Relaxed structures from a DFT study of Al(acac)(CH3)2 adsorbed on Mo(110)

They can include metastable forms and reference structures, such as a clean host or a free molecule. Learned potentials proposed many of the starting structures, and made any amorphous part.

A slab (AlC7H13Mo100O2), relaxed in rev-vdW-DF2 with the first 50 atoms held:
123
Lattice="13.6343 0 0 -4.5448 12.8545 0 0 0 25" pbc="T T F"
Mo 0 0 6
Mo 2.727 0 6
Mo 5.454 0 6
Mo 8.181 0 6
Mo 10.907 0 6
Mo -0.909 2.571 6
Mo 1.818 2.571 6
Mo 4.545 2.571 6
Mo 7.272 2.571 6
Mo 9.998 2.571 6
Mo -1.818 5.142 6
Mo 0.909 5.142 6
Mo 3.636 5.142 6
Mo 6.363 5.142 6
Mo 9.089 5.142 6
Mo -2.727 7.713 6
Mo 0 7.713 6
Mo 2.727 7.713 6
Mo 5.454 7.713 6
Mo 8.181 7.713 6
Mo -3.636 10.284 6
Mo -0.909 10.284 6
Mo 1.818 10.284 6
Mo 4.545 10.284 6
Mo 7.272 10.284 6
Mo 0.909 1.286 8.226
Mo 3.636 1.286 8.226
Mo 6.363 1.286 8.226
Mo 9.089 1.286 8.226
Mo 11.816 1.286 8.226
Mo 0 3.856 8.226
Mo 2.727 3.856 8.226
Mo 5.454 3.856 8.226
Mo 8.181 3.856 8.226
Mo 10.907 3.856 8.226
Mo -0.909 6.427 8.226
Mo 1.818 6.427 8.226
Mo 4.545 6.427 8.226
Mo 7.272 6.427 8.226
Mo 9.999 6.427 8.226
Mo -1.818 8.998 8.226
Mo 0.909 8.998 8.226
Mo 3.636 8.998 8.226
Mo 6.363 8.998 8.226
Mo 9.089 8.998 8.226
Mo -2.727 11.569 8.226
Mo 0 11.569 8.226
Mo 2.727 11.569 8.226
Mo 5.454 11.569 8.226
Mo 8.181 11.569 8.226
Mo 9.992 2.567 10.441
Mo 0.908 5.152 10.441
Mo -2.723 7.704 10.443
Mo 0 7.716 10.444
Mo 7.271 10.263 10.424
Mo 9.981 10.261 10.429
Mo 2.712 0.015 10.501
Mo 5.448 0.007 10.462
Mo 8.183 0.002 10.452
Mo 1.815 2.586 10.468
Mo 4.555 2.564 10.451
Mo 7.272 2.569 10.452
Mo 12.716 2.569 10.457
Mo -1.814 5.143 10.451
Mo 3.646 5.141 10.457
Mo 6.368 5.136 10.462
Mo 9.091 5.139 10.454
Mo 2.729 7.717 10.459
Mo 5.456 7.71 10.461
Mo 8.183 7.699 10.461
Mo -0.91 10.295 10.451
Mo 1.818 10.287 10.453
Mo 4.546 10.288 10.459
Mo 6.378 12.831 10.458
Mo -4.534 12.852 10.501
Mo 2.785 3.902 12.541
Mo 6.349 1.286 12.601
Mo 9.094 1.284 12.585
Mo 11.792 1.327 12.609
Mo 5.463 3.841 12.593
Mo 8.191 3.848 12.594
Mo 10.916 3.841 12.616
Mo 4.574 6.444 12.602
Mo 7.263 6.414 12.601
Mo 10.009 6.406 12.597
Mo -0.913 6.455 12.595
Mo 1.837 6.47 12.561
Mo -1.812 8.989 12.587
Mo 0.912 9.006 12.596
Mo 3.645 8.995 12.602
Mo 6.371 9.009 12.577
Mo 9.083 8.963 12.562
Mo 0.052 11.534 12.608
Mo 2.732 11.567 12.596
Mo 5.441 11.567 12.583
Mo 3.632 1.224 12.667
Mo 0.897 1.377 12.651
Mo 0.004 3.949 12.69
Mo -2.715 11.44 12.677
Mo 8.213 11.566 12.695
O 2.17 0.877 14.264
O 13.031 1.138 14.389
H 1.263 4.392 14.544
C -2.579 12.407 14.694
C 8.39 12.574 14.68
C -3.939 11.9 14.771
Al 12.366 2.866 14.915
C 0.518 3.833 15.166
H 9.644 10.968 15.342
H -0.544 12.158 15.381
H 6.418 12.7 15.556
H 1.099 3.036 15.662
C -1.573 11.954 15.725
C 7.411 12.291 15.797
H 0.208 4.589 15.907
H -1.664 10.878 15.92
H 7.304 11.205 15.933
H 10.472 2.224 16.555
C 11.363 2.867 16.603
H -1.728 12.503 16.672
H 11.02 3.889 16.832
H 7.754 12.732 16.752
H 11.99 2.529 17.445

A slab (AlC7H13Mo100O2), relaxed in rev-vdW-DF2 with the first 50 atoms held:
123
Lattice="13.6343 0 0 -4.5448 12.8545 0 0 0 25" pbc="T T F"
Mo 0 0 6
Mo 2.727 0 6
Mo 5.454 0 6
Mo 8.181 0 6
Mo 10.907 0 6
Mo -0.909 2.571 6
Mo 1.818 2.571 6
Mo 4.545 2.571 6
Mo 7.272 2.571 6
Mo 9.998 2.571 6
Mo -1.818 5.142 6
Mo 0.909 5.142 6
Mo 3.636 5.142 6
Mo 6.363 5.142 6
Mo 9.089 5.142 6
Mo -2.727 7.713 6
Mo 0 7.713 6
Mo 2.727 7.713 6
Mo 5.454 7.713 6
Mo 8.181 7.713 6
Mo -3.636 10.284 6
Mo -0.909 10.284 6
Mo 1.818 10.284 6
Mo 4.545 10.284 6
Mo 7.272 10.284 6
Mo 0.909 1.286 8.226
Mo 3.636 1.286 8.226
Mo 6.363 1.286 8.226
Mo 9.089 1.286 8.226
Mo 11.816 1.286 8.226
Mo 0 3.856 8.226
Mo 2.727 3.856 8.226
Mo 5.454 3.856 8.226
Mo 8.181 3.856 8.226
Mo 10.907 3.856 8.226
Mo -0.909 6.427 8.226
Mo 1.818 6.427 8.226
Mo 4.545 6.427 8.226
Mo 7.272 6.427 8.226
Mo 9.999 6.427 8.226
Mo -1.818 8.998 8.226
Mo 0.909 8.998 8.226
Mo 3.636 8.998 8.226
Mo 6.363 8.998 8.226
Mo 9.089 8.998 8.226
Mo -2.727 11.569 8.226
Mo 0 11.569 8.226
Mo 2.727 11.569 8.226
Mo 5.454 11.569 8.226
Mo 8.181 11.569 8.226
Mo -1.812 5.139 10.446
Mo 0 7.712 10.448
Mo 1.824 10.279 10.446
Mo 3.643 12.852 10.446
Mo 2.708 0.007 10.464
Mo 5.449 0.009 10.451
Mo 10.911 0.008 10.455
Mo -0.896 2.566 10.465
Mo 1.822 2.575 10.469
Mo 4.531 2.577 10.465
Mo 7.261 2.575 10.463
Mo 9.998 2.573 10.45
Mo 0.921 5.131 10.462
Mo 3.654 5.138 10.451
Mo 6.362 5.142 10.46
Mo 9.084 5.143 10.454
Mo 2.724 7.706 10.457
Mo 5.454 7.714 10.46
Mo 8.178 7.715 10.463
Mo 10.905 7.713 10.454
Mo -3.63 10.28 10.462
Mo -0.91 10.286 10.455
Mo 4.545 10.284 10.457
Mo 7.274 10.288 10.461
Mo -4.538 12.844 10.455
Mo 3.681 1.24 12.641
Mo 6.404 1.264 12.561
Mo 9.089 1.281 12.597
Mo 11.79 1.264 12.581
Mo 10.885 3.848 12.569
Mo 8.19 3.86 12.577
Mo -0.912 6.447 12.566
Mo 7.277 6.442 12.598
Mo 9.999 6.427 12.588
Mo 1.823 6.457 12.568
Mo 4.565 6.453 12.575
Mo -1.812 8.985 12.583
Mo 0.913 8.999 12.597
Mo 3.64 9.005 12.602
Mo 6.362 9.008 12.602
Mo 9.09 8.991 12.599
Mo 0.049 11.533 12.556
Mo -2.719 11.552 12.64
Mo 2.743 11.562 12.602
Mo 5.443 11.564 12.601
Mo 8.164 11.564 12.574
Mo 0.895 1.277 12.713
Mo -0.019 3.86 12.662
Mo 2.73 3.891 12.653
Mo 5.437 3.853 12.685
H -0.591 4.52 14.511
C 1.128 3.013 14.623
H 6.191 4.072 14.618
C 2.138 0.665 14.715
O 3.465 1.161 14.744
O 2.404 3.645 14.742
H -2.093 11.305 14.703
C 1.053 1.582 14.92
C 0.031 3.857 15.225
C -2.519 12.15 15.329
C 5.545 3.621 15.428
H 0.188 1.229 15.485
Al 3.76 2.771 15.625
H -3.555 11.902 15.592
H -0.72 3.248 15.745
H 6.238 2.896 15.893
H 0.472 4.6 15.905
H 5.467 4.482 16.119
H -1.884 12.098 16.231
C 3.285 2.518 17.514
H 2.29 2.061 17.644
H 4.008 1.869 18.033
H 3.272 3.476 18.06

A slab (AlC7H13Mo100O2), relaxed in rev-vdW-DF2 with the first 50 atoms held:
123
Lattice="13.6343 0 0 -4.5448 12.8545 0 0 0 25" pbc="T T F"
Mo 0 0 6
Mo 2.727 0 6
Mo 5.454 0 6
Mo 8.181 0 6
Mo 10.907 0 6
Mo -0.909 2.571 6
Mo 1.818 2.571 6
Mo 4.545 2.571 6
Mo 7.272 2.571 6
Mo 9.998 2.571 6
Mo -1.818 5.142 6
Mo 0.909 5.142 6
Mo 3.636 5.142 6
Mo 6.363 5.142 6
Mo 9.089 5.142 6
Mo -2.727 7.713 6
Mo 0 7.713 6
Mo 2.727 7.713 6
Mo 5.454 7.713 6
Mo 8.181 7.713 6
Mo -3.636 10.284 6
Mo -0.909 10.284 6
Mo 1.818 10.284 6
Mo 4.545 10.284 6
Mo 7.272 10.284 6
Mo 0.909 1.286 8.226
Mo 3.636 1.286 8.226
Mo 6.363 1.286 8.226
Mo 9.089 1.286 8.226
Mo 11.816 1.286 8.226
Mo 0 3.856 8.226
Mo 2.727 3.856 8.226
Mo 5.454 3.856 8.226
Mo 8.181 3.856 8.226
Mo 10.907 3.856 8.226
Mo -0.909 6.427 8.226
Mo 1.818 6.427 8.226
Mo 4.545 6.427 8.226
Mo 7.272 6.427 8.226
Mo 9.999 6.427 8.226
Mo -1.818 8.998 8.226
Mo 0.909 8.998 8.226
Mo 3.636 8.998 8.226
Mo 6.363 8.998 8.226
Mo 9.089 8.998 8.226
Mo -2.727 11.569 8.226
Mo 0 11.569 8.226
Mo 2.727 11.569 8.226
Mo 5.454 11.569 8.226
Mo 8.181 11.569 8.226
Mo 5.444 0 10.449
Mo 10.912 0.004 10.447
Mo 9.996 2.58 10.45
Mo -1.812 5.141 10.443
Mo 9.101 5.158 10.421
Mo -0.002 7.713 10.45
Mo 1.824 10.279 10.449
Mo 2.705 0.008 10.468
Mo -0.893 2.565 10.456
Mo 1.821 2.579 10.473
Mo 4.545 2.576 10.493
Mo 7.266 2.572 10.456
Mo 0.915 5.135 10.46
Mo 3.652 5.138 10.454
Mo 6.379 5.135 10.462
Mo -2.728 7.715 10.453
Mo 2.724 7.703 10.46
Mo 5.453 7.707 10.457
Mo 8.179 7.718 10.462
Mo -3.632 10.279 10.464
Mo -0.91 10.287 10.457
Mo 4.546 10.278 10.456
Mo 7.273 10.284 10.46
Mo -4.538 12.842 10.453
Mo 3.632 12.853 10.457
Mo 3.657 1.211 12.646
Mo 9.153 1.23 12.575
Mo 11.797 1.25 12.576
Mo 6.423 1.308 12.638
Mo 8.176 3.837 12.602
Mo 10.869 3.837 12.558
Mo -0.045 3.851 12.645
Mo -0.916 6.449 12.561
Mo 4.568 6.428 12.598
Mo 7.255 6.425 12.587
Mo 9.993 6.417 12.579
Mo 1.816 6.457 12.572
Mo -1.812 8.986 12.586
Mo 0.914 9.001 12.593
Mo 3.642 8.997 12.6
Mo 6.358 8.998 12.606
Mo 9.084 8.981 12.595
Mo -2.718 11.545 12.632
Mo 0.056 11.541 12.564
Mo 5.45 11.542 12.606
Mo 2.744 11.583 12.601
Mo 8.165 11.556 12.575
Mo 0.874 1.285 12.722
Mo 2.728 3.905 12.667
Mo 5.448 3.852 12.71
C 6.884 3.017 14.37
H -0.681 4.492 14.5
C 0.992 2.953 14.649
H 7.966 3.339 14.586
H 6.875 1.943 14.73
H -2.114 11.292 14.686
C 2.069 0.641 14.763
O 3.382 1.131 14.78
O 2.22 3.643 14.771
C 0.967 1.529 14.954
Al 3.882 2.909 14.989
H 6.338 3.573 15.152
C -0.142 3.768 15.218
C -2.568 12.108 15.333
H 0.084 1.135 15.461
H -0.939 3.138 15.631
H -3.599 11.829 15.578
H 0.252 4.457 15.981
H -1.937 12.039 16.237
C 4.553 3.183 16.811
H 4.887 4.217 16.992
H 5.381 2.505 17.069
H 3.724 2.977 17.509

A slab (AlC7H13Mo100O2), relaxed in rev-vdW-DF2 with the first 50 atoms held:
123
Lattice="13.6343 0 0 -4.5448 12.8545 0 0 0 25" pbc="T T F"
Mo 0 0 6
Mo 2.727 0 6
Mo 5.454 0 6
Mo 8.181 0 6
Mo 10.907 0 6
Mo -0.909 2.571 6
Mo 1.818 2.571 6
Mo 4.545 2.571 6
Mo 7.272 2.571 6
Mo 9.998 2.571 6
Mo -1.818 5.142 6
Mo 0.909 5.142 6
Mo 3.636 5.142 6
Mo 6.363 5.142 6
Mo 9.089 5.142 6
Mo -2.727 7.713 6
Mo 0 7.713 6
Mo 2.727 7.713 6
Mo 5.454 7.713 6
Mo 8.181 7.713 6
Mo -3.636 10.284 6
Mo -0.909 10.284 6
Mo 1.818 10.284 6
Mo 4.545 10.284 6
Mo 7.272 10.284 6
Mo 0.909 1.286 8.226
Mo 3.636 1.286 8.226
Mo 6.363 1.286 8.226
Mo 9.089 1.286 8.226
Mo 11.816 1.286 8.226
Mo 0 3.856 8.226
Mo 2.727 3.856 8.226
Mo 5.454 3.856 8.226
Mo 8.181 3.856 8.226
Mo 10.907 3.856 8.226
Mo -0.909 6.427 8.226
Mo 1.818 6.427 8.226
Mo 4.545 6.427 8.226
Mo 7.272 6.427 8.226
Mo 9.999 6.427 8.226
Mo -1.818 8.998 8.226
Mo 0.909 8.998 8.226
Mo 3.636 8.998 8.226
Mo 6.363 8.998 8.226
Mo 9.089 8.998 8.226
Mo -2.727 11.569 8.226
Mo 0 11.569 8.226
Mo 2.727 11.569 8.226
Mo 5.454 11.569 8.226
Mo 8.181 11.569 8.226
Mo 0.018 0.023 10.43
Mo 2.727 0.021 10.424
Mo -0.913 2.58 10.444
Mo 9.998 2.568 10.444
Mo 9.09 5.131 10.441
Mo 0.007 7.716 10.441
Mo 1.816 2.584 10.461
Mo 4.543 2.573 10.461
Mo 7.27 2.567 10.459
Mo 0.907 5.144 10.454
Mo 3.631 5.148 10.462
Mo 6.352 5.142 10.457
Mo 11.813 5.141 10.451
Mo -2.718 7.715 10.457
Mo 2.726 7.715 10.452
Mo 5.443 7.719 10.451
Mo 8.183 7.698 10.468
Mo -0.925 10.307 10.458
Mo 1.816 10.281 10.452
Mo 4.55 10.276 10.463
Mo 7.286 10.268 10.501
Mo 9.987 10.286 10.501
Mo 6.364 12.843 10.451
Mo 0.908 12.85 10.459
Mo 3.635 12.851 10.453
Mo 7.214 6.382 12.54
Mo 0.916 1.321 12.562
Mo 3.627 1.275 12.577
Mo 6.353 1.289 12.602
Mo 9.086 1.278 12.597
Mo 11.811 1.295 12.587
Mo 5.424 3.84 12.602
Mo 8.162 3.814 12.562
Mo 10.912 3.828 12.595
Mo -0.011 3.877 12.597
Mo 2.736 3.87 12.601
Mo -0.918 6.442 12.616
Mo 1.807 6.436 12.594
Mo 4.535 6.443 12.593
Mo -1.794 8.957 12.609
Mo 0.904 8.999 12.585
Mo 3.649 8.998 12.601
Mo 0.013 11.571 12.583
Mo 2.722 11.571 12.596
Mo 5.401 11.604 12.608
Mo 9.994 6.335 12.689
Mo 9.102 8.906 12.651
Mo 6.367 9.06 12.667
Mo -2.759 11.572 12.695
Mo 8.169 11.698 12.677
O 7.829 9.408 14.264
O -3.033 9.146 14.39
H 8.737 5.891 14.545
C -2.935 10.565 14.681
C 8.032 10.732 14.695
C 9.393 11.239 14.771
Al -2.369 7.417 14.914
C 9.482 6.45 15.168
H -4.189 12.17 15.343
H 5.997 10.985 15.38
H -0.966 10.434 15.562
H 8.898 7.245 15.664
C 7.026 11.185 15.725
C -1.959 10.846 15.8
H 9.792 5.694 15.909
H -1.849 11.931 15.936
H 7.121 12.26 15.925
H -0.459 8.05 16.541
C -1.352 7.411 16.596
H 7.179 10.632 16.671
H -1.011 6.387 16.817
H -2.306 10.406 16.753
H -1.969 7.749 17.445
